Relaxed structures from a DFT study of CH2CHCHC adsorbed on Si-terminated ZrSi2(021) (axes c < a < b)

They can include metastable forms and reference structures, such as a clean host or a free molecule. Learned potentials proposed many of the starting structures, and made any amorphous part.

A slab (C4H4Si36Zr18), relaxed in rev-vdW-DF2 with the first 30 atoms held:
62
Lattice="9.9472 0 0 -3.7619 9.2084 0 0 0 25" pbc="T T F"
Si 2.498 0.55 6
Si 4.559 3.619 6
Si 6.621 6.689 6
Si 7.399 1.712 6.352
Si -0.487 4.781 6.352
Si 1.575 7.851 6.352
Zr 9.669 0.187 7.045
Zr 1.783 3.256 7.045
Zr 3.845 6.326 7.045
Zr 4.782 1.242 7.301
Zr 6.844 4.311 7.301
Zr -1.041 7.381 7.301
Si -0.833 2.787 7.994
Si 1.229 5.856 7.994
Si 3.291 8.926 7.994
Si 2.007 0.879 8.345
Si 4.068 3.949 8.345
Si 6.13 7.018 8.345
Si 5.917 2.707 9.291
Si -1.969 5.777 9.291
Si 0.093 8.846 9.291
Si 8.756 0.8 9.642
Si 0.871 3.869 9.642
Si 2.932 6.939 9.642
Zr 3.141 2.345 10.335
Zr 5.202 5.414 10.335
Zr -2.683 8.484 10.335
Zr 6.14 0.33 10.591
Zr 8.202 3.4 10.591
Zr 0.316 6.469 10.591
Si 0.507 1.88 11.269
Si 2.577 4.951 11.278
Si 4.636 8.028 11.269
Si -2.475 6.141 11.645
Si -0.435 9.177 11.645
Si 5.415 3.045 11.671
Si 7.233 1.823 12.604
Si -0.652 4.898 12.584
Si 1.404 7.96 12.585
Si 2.246 2.911 12.985
Si 4.34 6.028 12.985
Si -3.564 9.076 13.006
Zr 4.535 1.343 13.64
Zr 6.657 4.503 13.64
Zr -1.269 7.534 13.658
Zr 1.649 5.574 13.838
Zr -0.392 2.502 13.851
Zr 3.72 8.625 13.851
Si 4.01 3.988 14.389
Si 1.79 0.986 14.534
Si 5.95 7.178 14.534
Si -0.851 5.027 14.932
Si 1.21 8.096 14.932
Si 6.976 1.996 14.967
C 5.436 3.033 15.308
C 3.16 4.556 16.034
H 2.124 4.167 16.142
H 3.114 5.663 16.14
C 5.114 3.253 16.737
C 4.039 3.975 17.107
H 5.771 2.817 17.497
H 3.789 4.146 18.156

A slab (C4H4Si36Zr18), relaxed in rev-vdW-DF2 with the first 30 atoms held:
62
Lattice="9.9472 0 0 -3.7619 9.2084 0 0 0 25" pbc="T T F"
Si 2.498 0.55 6
Si 4.559 3.619 6
Si 6.621 6.689 6
Si 7.399 1.712 6.352
Si -0.487 4.781 6.352
Si 1.575 7.851 6.352
Zr 9.669 0.187 7.045
Zr 1.783 3.256 7.045
Zr 3.845 6.326 7.045
Zr 4.782 1.242 7.301
Zr 6.844 4.311 7.301
Zr -1.041 7.381 7.301
Si -0.833 2.787 7.994
Si 1.229 5.856 7.994
Si 3.291 8.926 7.994
Si 2.007 0.879 8.345
Si 4.068 3.949 8.345
Si 6.13 7.018 8.345
Si 5.917 2.707 9.291
Si -1.969 5.777 9.291
Si 0.093 8.846 9.291
Si 8.756 0.8 9.642
Si 0.871 3.869 9.642
Si 2.932 6.939 9.642
Zr 3.141 2.345 10.335
Zr 5.202 5.414 10.335
Zr -2.683 8.484 10.335
Zr 6.14 0.33 10.591
Zr 8.202 3.4 10.591
Zr 0.316 6.469 10.591
Si 0.501 1.871 11.257
Si 2.58 4.962 11.274
Si 4.632 8.024 11.288
Si 5.42 3.048 11.63
Si -0.404 9.17 11.637
Si -2.49 6.131 11.689
Si 7.235 1.822 12.574
Si -0.664 4.91 12.592
Si 1.407 7.948 12.59
Si 2.272 2.94 12.901
Si 4.323 6.019 13.092
Si -3.57 9.09 13.09
Zr 4.624 1.354 13.544
Zr 6.59 4.448 13.641
Zr -1.261 7.56 13.674
Zr -0.389 2.533 13.785
Zr 1.64 5.523 13.831
Zr 3.723 8.639 13.879
Si 1.992 1.083 14.473
Si 3.894 3.901 14.458
Si 5.932 7.165 14.589
Si 7.04 1.994 14.911
Si 1.191 8.073 14.932
Si -0.99 5.105 15.018
C 0.579 4.17 15.367
C 0.775 2.979 16.044
C 2.08 2.253 16.131
C 3.33 3.151 16.185
H -0.043 2.513 16.623
H 4.185 2.567 16.568
H 3.149 3.975 16.9
H 2.072 1.562 16.99

A slab (C4H4Si36Zr18), relaxed in rev-vdW-DF2 with the first 30 atoms held:
62
Lattice="9.9472 0 0 -3.7619 9.2084 0 0 0 25" pbc="T T F"
Si 2.498 0.55 6
Si 4.559 3.619 6
Si 6.621 6.689 6
Si 7.399 1.712 6.352
Si -0.487 4.781 6.352
Si 1.575 7.851 6.352
Zr 9.669 0.187 7.045
Zr 1.783 3.256 7.045
Zr 3.845 6.326 7.045
Zr 4.782 1.242 7.301
Zr 6.844 4.311 7.301
Zr -1.041 7.381 7.301
Si -0.833 2.787 7.994
Si 1.229 5.856 7.994
Si 3.291 8.926 7.994
Si 2.007 0.879 8.345
Si 4.068 3.949 8.345
Si 6.13 7.018 8.345
Si 5.917 2.707 9.291
Si -1.969 5.777 9.291
Si 0.093 8.846 9.291
Si 8.756 0.8 9.642
Si 0.871 3.869 9.642
Si 2.932 6.939 9.642
Zr 3.141 2.345 10.335
Zr 5.202 5.414 10.335
Zr -2.683 8.484 10.335
Zr 6.14 0.33 10.591
Zr 8.202 3.4 10.591
Zr 0.316 6.469 10.591
Si 0.51 1.893 11.267
Si 2.58 4.964 11.276
Si 4.628 8.018 11.268
Si -0.389 9.177 11.635
Si 5.409 3.051 11.652
Si -2.476 6.11 11.665
Si 7.253 1.832 12.6
Si -0.645 4.888 12.603
Si 1.415 7.934 12.601
Si 2.28 2.942 12.962
Si 4.325 6.017 13
Si -3.591 9.052 13.003
Zr 4.582 1.393 13.613
Zr 6.595 4.459 13.634
Zr -1.272 7.544 13.605
Zr -0.347 2.525 13.915
Zr 1.66 5.498 13.897
Zr 3.708 8.635 13.878
Si 1.911 0.966 14.392
Si 3.935 4.062 14.476
Si 5.903 7.143 14.538
Si 7.028 1.989 14.938
Si 1.161 8.062 14.937
Si -0.974 5.17 15.037
C 0.448 4.109 15.412
H -0.199 1.53 15.89
C 0.916 1.371 16.048
H 0.921 0.383 16.54
C 1.162 3.753 16.611
C 1.458 2.454 16.896
H 1.507 4.537 17.296
H 2.082 2.191 17.753

A slab (C4H4Si36Zr18), relaxed in rev-vdW-DF2 with the first 30 atoms held:
62
Lattice="9.9472 0 0 -3.7619 9.2084 0 0 0 25" pbc="T T F"
Si 2.498 0.55 6
Si 4.559 3.619 6
Si 6.621 6.689 6
Si 7.399 1.712 6.352
Si -0.487 4.781 6.352
Si 1.575 7.851 6.352
Zr 9.669 0.187 7.045
Zr 1.783 3.256 7.045
Zr 3.845 6.326 7.045
Zr 4.782 1.242 7.301
Zr 6.844 4.311 7.301
Zr -1.041 7.381 7.301
Si -0.833 2.787 7.994
Si 1.229 5.856 7.994
Si 3.291 8.926 7.994
Si 2.007 0.879 8.345
Si 4.068 3.949 8.345
Si 6.13 7.018 8.345
Si 5.917 2.707 9.291
Si -1.969 5.777 9.291
Si 0.093 8.846 9.291
Si 8.756 0.8 9.642
Si 0.871 3.869 9.642
Si 2.932 6.939 9.642
Zr 3.141 2.345 10.335
Zr 5.202 5.414 10.335
Zr -2.683 8.484 10.335
Zr 6.14 0.33 10.591
Zr 8.202 3.4 10.591
Zr 0.316 6.469 10.591
Si 0.505 1.887 11.289
Si 2.567 4.96 11.274
Si 4.63 8.017 11.297
Si -2.474 6.108 11.636
Si -0.381 9.154 11.618
Si 5.417 3.052 11.654
Si 7.235 1.817 12.601
Si -0.637 4.862 12.579
Si 1.471 7.967 12.605
Si 4.321 6.017 13.016
Si -3.54 9.063 12.964
Si 2.254 2.957 13.081
Zr -1.219 7.478 13.549
Zr 4.549 1.378 13.569
Zr 6.614 4.494 13.619
Zr -0.451 2.456 13.928
Zr 1.657 5.579 13.897
Zr 3.854 8.714 13.999
Si 1.945 0.862 14.368
Si 6.004 7.09 14.472
Si 3.88 4.128 14.555
Si -0.89 5.03 14.909
Si 1.218 8.171 14.931
Si 6.74 2.048 14.996
C 8.293 1.164 15.492
C 1.439 0.737 16.224
H -2.853 8.981 16.319
C 9.122 1.934 16.375
C 0.551 1.875 16.547
H 2.342 0.72 16.85
H 8.669 2.804 16.873
H 1.003 2.713 17.087
